Relaxed crystal structures

CuZnSi3N5 (P21), relaxed in r2SCAN:
{"group": "P2_1", "cell": {"a": 5.137, "b": 5.019, "c": 8.133, "beta": 107.87}, "sites": [["Si", "2a", 0.3378, -0.0104, 0.0038], ["Si", "2a", 0.5302, 0, 0.4], ["Cu", "2a", 0.7384, 0.0144, 0.7887], ["Si", "2a", 0.9211, 0.001, 0.1946], ["Zn", "2a", 0.1364, 0.0013, 0.6064], ["N", "2a", 0.3386, 0.3426, 0.9732], ["N", "2a", 0.5246, 0.3388, 0.4291], ["N", "2a", 0.7395, 0.4215, 0.8005], ["N", "2a", 0.8839, 0.3397, 0.1688], ["N", "2a", 0.1552, 0.405, 0.6214]]}

LiAl2PN4 (Pmn21), relaxed in r2SCAN:
{"group": "Pmn2_1", "cell": {"a": 6.31, "b": 5.125, "c": 4.89}, "sites": [["Al", "4b", 0.248, 0.324, 0], ["Li", "2a", 0.5, 0.838, 0.9891], ["P", "2a", 0, 0.8183, 0.0032], ["N", "4b", 0.2121, 0.6713, 0.8822], ["N", "2a", 0, 0.1304, 0.9189], ["N", "2a", 0.5, 0.2116, 0.8391]]}

CuBe2P2N5 (Cmc21), relaxed in r2SCAN:
{"group": "Cmc2_1", "cell": {"a": 14.145, "b": 5.117, "c": 4.713}, "sites": [["Cu", "4a", 0, 0.3419, 0], ["Be", "8b", 0.2023, 0.3387, -0.0005], ["P", "8b", 0.3941, 0.3382, -0.0085], ["N", "4a", 0, 0.2779, 0.4153], ["N", "8b", 0.1928, 0.3358, 0.3769], ["N", "8b", 0.3857, 0.366, 0.3443]]}

CuAl2PN4 (I-4), relaxed in r2SCAN:
{"group": "I-4", "cell": {"a": 4.265, "c": 8.723}, "sites": [["P", "2a", 0, 0, 0], ["Al", "2b", 0, 0, 0.5], ["Cu", "2c", 0, 0.5, 0.25], ["Al", "2d", 0, 0.5, 0.75], ["N", "8g", 0.2433, 0.2079, 0.1086]]}

CuMgSiPN4 (I-4), relaxed in r2SCAN:
{"group": "I-4", "cell": {"a": 4.518, "c": 7.874}, "sites": [["P", "2a", 0, 0, 0], ["Cu", "2b", 0, 0, 0.5], ["Si", "2c", 0, 0.5, 0.25], ["Mg", "2d", 0, 0.5, 0.75], ["N", "8g", 0.1755, 0.2389, 0.1218]]}

CuAl2PN4 (Pmc21), relaxed in r2SCAN:
{"group": "Pmc2_1", "cell": {"a": 6.261, "b": 5.132, "c": 9.949}, "sites": [["P", "2a", 0, 0.6322, 0], ["Cu", "2b", 0.5, 0.6412, -0.0038], ["Al", "4c", 0.2515, 0.1355, -0.0009], ["Cu", "2a", 0, -0.0152, 0.2566], ["P", "2b", 0.5, -0.0102, 0.2483], ["Al", "4c", 0.2517, 0.4891, 0.2491], ["N", "2a", 0, 0.604, 0.165], ["N", "2b", 0.5, 0.6805, 0.2034], ["N", "4c", 0.29, 0.144, 0.188], ["N", "2b", 0.5, 0.9894, 0.4143], ["N", "2a", 0, 0.0553, 0.4604], ["N", "4c", 0.211, 0.518, 0.4371]]}

CuAl2PN4 (Pnma), relaxed in r2SCAN:
{"group": "Pnma", "cell": {"a": 10.319, "b": 6.282, "c": 5.024}, "sites": [["Al", "8d", 0.1607, 0.4999, 0.3133], ["Cu", "4c", 0.4051, 0.75, 0.2786], ["P", "4c", 0.4084, 0.25, 0.3136], ["N", "8d", 0.3328, 0.0411, 0.1888], ["N", "4c", 0.0634, 0.25, 0.2552], ["N", "4c", 0.1084, 0.75, 0.1412]]}
